Relaxed structures: Fm-3m Mg2Sn(110) on Fm-3m KBr(100)

2 cells of Mg2Sn(110) on 3 of KBr(100), with [1-10] along [011]; the film is strained by +3.0% and −2.9% in the plane and −0.1% along its normal. The learned potential PET-MAD placed the film on the substrate, for up to three pairs of terminations. DFT then relaxed up to 6 Å on each side of the interface, with the rest of the substrate held and the rest of the film rigid, and the same atoms of each slab alone.

The interface (18 Br, 18 K, 40 Mg and 20 Sn atoms), relaxed in r2SCAN+rVV10:
96
Lattice="4.6282 0 0 0 13.8845 0 0 0 56" pbc="T T F"
Br 0 4.626 7.343
Br 0 9.254 7.343
Br 0 13.882 7.343
K 2.315 2.314 7.36
K 2.315 6.942 7.36
K 2.315 11.57 7.36
K 0.012 0.008 10.614
Br 2.309 2.313 10.624
K 0.012 4.636 10.614
Br 2.309 6.941 10.624
K 0.012 9.264 10.614
Br 2.309 11.569 10.624
Br 0 0 13.894
K 2.314 2.314 13.894
Br 0 4.628 13.894
K 2.314 6.942 13.894
Br 0 9.256 13.894
K 2.314 11.57 13.894
K 0 0 17.167
Br 2.314 2.314 17.167
K 0 4.628 17.167
Br 2.314 6.942 17.167
K 0 9.256 17.167
Br 2.314 11.57 17.167
K 2.331 11.585 20.338
Br 0.018 0.016 20.445
K 2.33 6.947 20.393
Br 0.017 9.175 20.478
K 2.332 2.25 20.555
Br 0.017 4.658 20.599
Br 2.341 11.617 23.405
K 0.026 9.508 23.827
Br 2.346 2.175 23.94
K 0.036 4.509 23.885
K 0.029 13.731 23.943
Br 2.339 7.4 24.929
Mg 2.343 2.611 27.093
Sn 0.029 11.082 27.06
Sn 0.029 4.208 27.207
Mg 2.343 5.849 27.197
Mg 2.343 9.404 27.18
Mg 2.343 12.6 27.374
Sn 2.342 0.718 29.428
Mg 0.029 2.489 29.495
Mg 0.028 5.904 29.534
Sn 2.343 7.668 29.5
Mg 0.029 9.444 29.51
Mg 0.028 12.817 29.519
Mg 2.343 2.435 31.909
Sn 0.028 4.183 31.908
Mg 2.34 5.931 31.908
Mg 2.343 9.377 31.909
Sn 0.028 11.126 31.908
Mg 2.34 12.874 31.908
Sn 2.342 0.712 34.288
Mg 0.026 2.46 34.287
Mg 0.029 5.906 34.288
Sn 2.342 7.654 34.288
Mg 0.026 9.402 34.287
Mg 0.029 12.848 34.288
Mg 2.343 2.435 36.668
Sn 0.028 4.183 36.667
Mg 2.34 5.931 36.667
Mg 2.343 9.377 36.668
Sn 0.028 11.126 36.667
Mg 2.34 12.874 36.667
Sn 2.342 0.712 39.047
Mg 0.026 2.46 39.047
Mg 0.029 5.906 39.047
Sn 2.342 7.654 39.047
Mg 0.026 9.402 39.047
Mg 0.029 12.848 39.047
Mg 2.343 2.435 41.427
Sn 0.028 4.183 41.427
Mg 2.34 5.931 41.426
Mg 2.343 9.377 41.427
Sn 0.028 11.126 41.427
Mg 2.34 12.874 41.426
Sn 2.342 0.712 43.806
Mg 0.026 2.46 43.806
Mg 0.029 5.906 43.806
Sn 2.342 7.654 43.806
Mg 0.026 9.402 43.806
Mg 0.029 12.848 43.806
Mg 2.344 2.385 46.214
Sn 0.026 4.184 46.211
Mg 2.343 5.981 46.212
Mg 2.344 9.327 46.214
Sn 0.026 11.126 46.211
Mg 2.343 12.923 46.212
Mg 0.028 2.296 48.4
Mg 0.029 6.067 48.402
Mg 0.028 9.238 48.4
Mg 0.029 13.009 48.402
Sn 2.341 0.713 48.67
Sn 2.341 7.655 48.67

The strained slab of Fm-3m Mg2Sn(110) alone (40 Mg and 20 Sn atoms), relaxed in r2SCAN+rVV10:
60
Lattice="4.6282 0 0 0 13.8845 0 0 0 35.84" pbc="T T F"
Sn 0.027 4.211 7.091
Sn 0.026 11.152 7.091
Mg 2.341 2.645 7.364
Mg 2.341 5.777 7.365
Mg 2.34 9.586 7.364
Mg 2.34 12.718 7.365
Sn 2.341 0.739 9.539
Sn 2.341 7.682 9.54
Mg 0.027 2.538 9.561
Mg 0.026 5.883 9.561
Mg 0.027 9.48 9.561
Mg 0.026 12.826 9.561
Mg 2.342 2.462 11.97
Sn 0.026 4.211 11.97
Mg 2.339 5.959 11.97
Mg 2.342 9.404 11.97
Sn 0.026 11.153 11.97
Mg 2.339 12.901 11.97
Sn 2.341 0.739 14.35
Mg 0.025 2.487 14.349
Sn 2.341 7.682 14.35
Mg 0.025 9.43 14.349
Mg 0.028 5.933 14.35
Mg 0.028 12.876 14.35
Mg 2.342 2.462 16.73
Sn 0.026 4.211 16.729
Mg 2.339 5.959 16.729
Mg 2.342 9.404 16.73
Sn 0.026 11.153 16.729
Mg 2.339 12.901 16.729
Sn 2.341 0.739 19.109
Mg 0.025 2.487 19.108
Mg 0.028 5.933 19.109
Sn 2.341 7.682 19.109
Mg 0.025 9.43 19.108
Mg 0.028 12.876 19.109
Mg 2.342 2.462 21.489
Sn 0.026 4.211 21.488
Mg 2.339 5.959 21.488
Mg 2.342 9.404 21.489
Sn 0.026 11.153 21.488
Mg 2.339 12.901 21.488
Sn 2.341 0.739 23.868
Mg 0.025 2.487 23.867
Mg 0.028 5.933 23.868
Sn 2.341 7.682 23.868
Mg 0.025 9.43 23.867
Mg 0.028 12.876 23.868
Mg 2.343 2.412 26.275
Sn 0.025 4.211 26.273
Mg 2.342 6.008 26.273
Mg 2.343 9.354 26.275
Sn 0.025 11.153 26.273
Mg 2.342 12.95 26.273
Mg 0.027 2.323 28.462
Mg 0.028 6.094 28.464
Mg 0.027 9.265 28.462
Mg 0.028 13.036 28.464
Sn 2.34 0.74 28.732
Sn 2.34 7.683 28.732
